Relaxed structures from a DFT study of Ag on Al's site in Al (Fm-3m)

They can include metastable forms and reference structures, such as a clean host or a free molecule. Learned potentials proposed many of the starting structures, and made any amorphous part.

A periodic cell (AgAl215), relaxed in r2SCAN:
216
Lattice="0 11.9864 11.9864 11.9864 0 11.9864 11.9864 11.9864 0" pbc="T T T"
Ag 0 0 0
Al 2.01 2.01 0
Al 4.001 4.001 0
Al 5.993 5.993 0
Al 7.985 7.985 0
Al 9.977 9.977 0
Al 2.01 0 2.01
Al 0 2.01 2.01
Al 3.997 1.998 1.998
Al 1.998 3.997 1.998
Al 5.994 3.997 2
Al 3.997 5.994 2
Al 7.99 5.992 2
Al 5.992 7.99 2
Al 9.988 7.99 1.998
Al 7.99 9.988 1.998
Al 11.986 9.977 2.01
Al 9.977 11.986 2.01
Al 4.001 0 4.001
Al 1.998 1.998 3.997
Al 5.994 2 3.997
Al 0 4.001 4.001
Al 3.997 3.997 3.997
Al 7.991 3.996 3.996
Al 2 5.994 3.997
Al 5.993 5.993 3.998
Al 9.987 5.992 3.997
Al 3.996 7.991 3.996
Al 7.99 7.99 3.997
Al 11.986 7.985 4.001
Al 5.992 9.987 3.997
Al 9.988 9.988 3.997
Al 13.985 9.988 3.997
Al 7.985 11.986 4.001
Al 11.986 11.986 4.005
Al 9.988 13.985 3.997
Al 5.993 0 5.993
Al 3.997 2 5.994
Al 7.99 2 5.992
Al 2 3.997 5.994
Al 5.993 3.998 5.993
Al 9.987 3.997 5.992
Al 0 5.993 5.993
Al 3.998 5.993 5.993
Al 7.988 5.993 5.993
Al 11.986 5.993 5.993
Al 2 7.99 5.992
Al 5.993 7.988 5.993
Al 9.987 7.99 5.994
Al 13.986 7.99 5.994
Al 3.997 9.987 5.992
Al 7.99 9.987 5.994
Al 11.986 9.988 5.995
Al 15.983 9.987 5.994
Al 5.993 11.986 5.993
Al 9.988 11.986 5.995
Al 13.985 11.986 5.995
Al 7.99 13.986 5.994
Al 11.986 13.985 5.995
Al 9.987 15.983 5.994
Al 7.985 0 7.985
Al 5.992 2 7.99
Al 9.988 1.998 7.99
Al 3.996 3.996 7.991
Al 7.99 3.997 7.99
Al 11.986 4.001 7.985
Al 2 5.992 7.99
Al 5.993 5.993 7.988
Al 9.987 5.994 7.99
Al 13.986 5.994 7.99
Al 0 7.985 7.985
Al 3.997 7.99 7.99
Al 7.991 7.991 7.991
Al 11.986 7.99 7.99
Al 15.982 7.991 7.991
Al 1.998 9.988 7.99
Al 5.994 9.987 7.99
Al 9.989 9.989 7.99
Al 13.984 9.989 7.99
Al 17.979 9.987 7.99
Al 4.001 11.986 7.985
Al 7.99 11.986 7.99
Al 11.986 11.986 7.991
Al 15.983 11.986 7.99
Al 5.994 13.986 7.99
Al 9.989 13.984 7.99
Al 13.984 13.984 7.99
Al 7.991 15.982 7.991
Al 11.986 15.983 7.99
Al 9.987 17.979 7.99
Al 9.977 0 9.977
Al 7.99 1.998 9.988
Al 11.986 2.01 9.977
Al 5.992 3.997 9.987
Al 9.988 3.997 9.988
Al 13.985 3.997 9.988
Al 3.997 5.992 9.987
Al 7.99 5.994 9.987
Al 11.986 5.995 9.988
Al 15.983 5.994 9.987
Al 1.998 7.99 9.988
Al 5.994 7.99 9.987
Al 9.989 7.99 9.989
Al 13.984 7.99 9.989
Al 17.979 7.99 9.987
Al 0 9.977 9.977
Al 3.997 9.988 9.988
Al 7.99 9.989 9.989
Al 11.986 9.989 9.989
Al 15.983 9.989 9.989
Al 19.976 9.988 9.988
Al 2.01 11.986 9.977
Al 5.995 11.986 9.988
Al 9.989 11.986 9.989
Al 13.984 11.986 9.989
Al 17.978 11.986 9.988
Al 3.997 13.985 9.988
Al 7.99 13.984 9.989
Al 11.986 13.984 9.989
Al 15.983 13.984 9.989
Al 5.994 15.983 9.987
Al 9.989 15.983 9.989
Al 13.984 15.983 9.989
Al 7.99 17.979 9.987
Al 11.986 17.978 9.988
Al 9.988 19.976 9.988
Al 9.977 2.01 11.986
Al 7.985 4.001 11.986
Al 11.986 4.005 11.986
Al 5.993 5.993 11.986
Al 9.988 5.995 11.986
Al 13.985 5.995 11.986
Al 4.001 7.985 11.986
Al 7.99 7.99 11.986
Al 11.986 7.991 11.986
Al 15.983 7.99 11.986
Al 2.01 9.977 11.986
Al 5.995 9.988 11.986
Al 9.989 9.989 11.986
Al 13.984 9.989 11.986
Al 17.978 9.988 11.986
Al 4.005 11.986 11.986
Al 7.991 11.986 11.986
Al 11.986 11.986 11.986
Al 15.982 11.986 11.986
Al 19.968 11.986 11.986
Al 5.995 13.985 11.986
Al 9.989 13.984 11.986
Al 13.984 13.984 11.986
Al 17.978 13.985 11.986
Al 7.99 15.983 11.986
Al 11.986 15.982 11.986
Al 15.983 15.983 11.986
Al 9.988 17.978 11.986
Al 13.985 17.978 11.986
Al 11.986 19.968 11.986
Al 9.988 3.997 13.985
Al 7.99 5.994 13.986
Al 11.986 5.995 13.985
Al 5.994 7.99 13.986
Al 9.989 7.99 13.984
Al 13.984 7.99 13.984
Al 3.997 9.988 13.985
Al 7.99 9.989 13.984
Al 11.986 9.989 13.984
Al 15.983 9.989 13.984
Al 5.995 11.986 13.985
Al 9.989 11.986 13.984
Al 13.984 11.986 13.984
Al 17.978 11.986 13.985
Al 7.99 13.984 13.984
Al 11.986 13.984 13.984
Al 15.983 13.984 13.984
Al 19.976 13.985 13.985
Al 9.989 15.983 13.984
Al 13.984 15.983 13.984
Al 17.979 15.983 13.986
Al 11.986 17.978 13.985
Al 15.983 17.979 13.986
Al 13.985 19.976 13.985
Al 9.987 5.994 15.983
Al 7.991 7.991 15.982
Al 11.986 7.99 15.983
Al 5.994 9.987 15.983
Al 9.989 9.989 15.983
Al 13.984 9.989 15.983
Al 7.99 11.986 15.983
Al 11.986 11.986 15.982
Al 15.983 11.986 15.983
Al 9.989 13.984 15.983
Al 13.984 13.984 15.983
Al 17.979 13.986 15.983
Al 11.986 15.983 15.983
Al 15.982 15.982 15.982
Al 19.976 15.983 15.983
Al 13.986 17.979 15.983
Al 17.98 17.98 15.985
Al 15.983 19.976 15.983
Al 9.987 7.99 17.979
Al 7.99 9.987 17.979
Al 11.986 9.988 17.978
Al 9.988 11.986 17.978
Al 13.985 11.986 17.978
Al 11.986 13.985 17.978
Al 15.983 13.986 17.979
Al 13.986 15.983 17.979
Al 17.98 15.985 17.98
Al 15.985 17.98 17.98
Al 19.975 17.98 17.98
Al 17.98 19.975 17.98
Al 9.988 9.988 19.976
Al 11.986 11.986 19.968
Al 13.985 13.985 19.976
Al 15.983 15.983 19.976
Al 17.98 17.98 19.975
Al 19.976 19.976 19.976
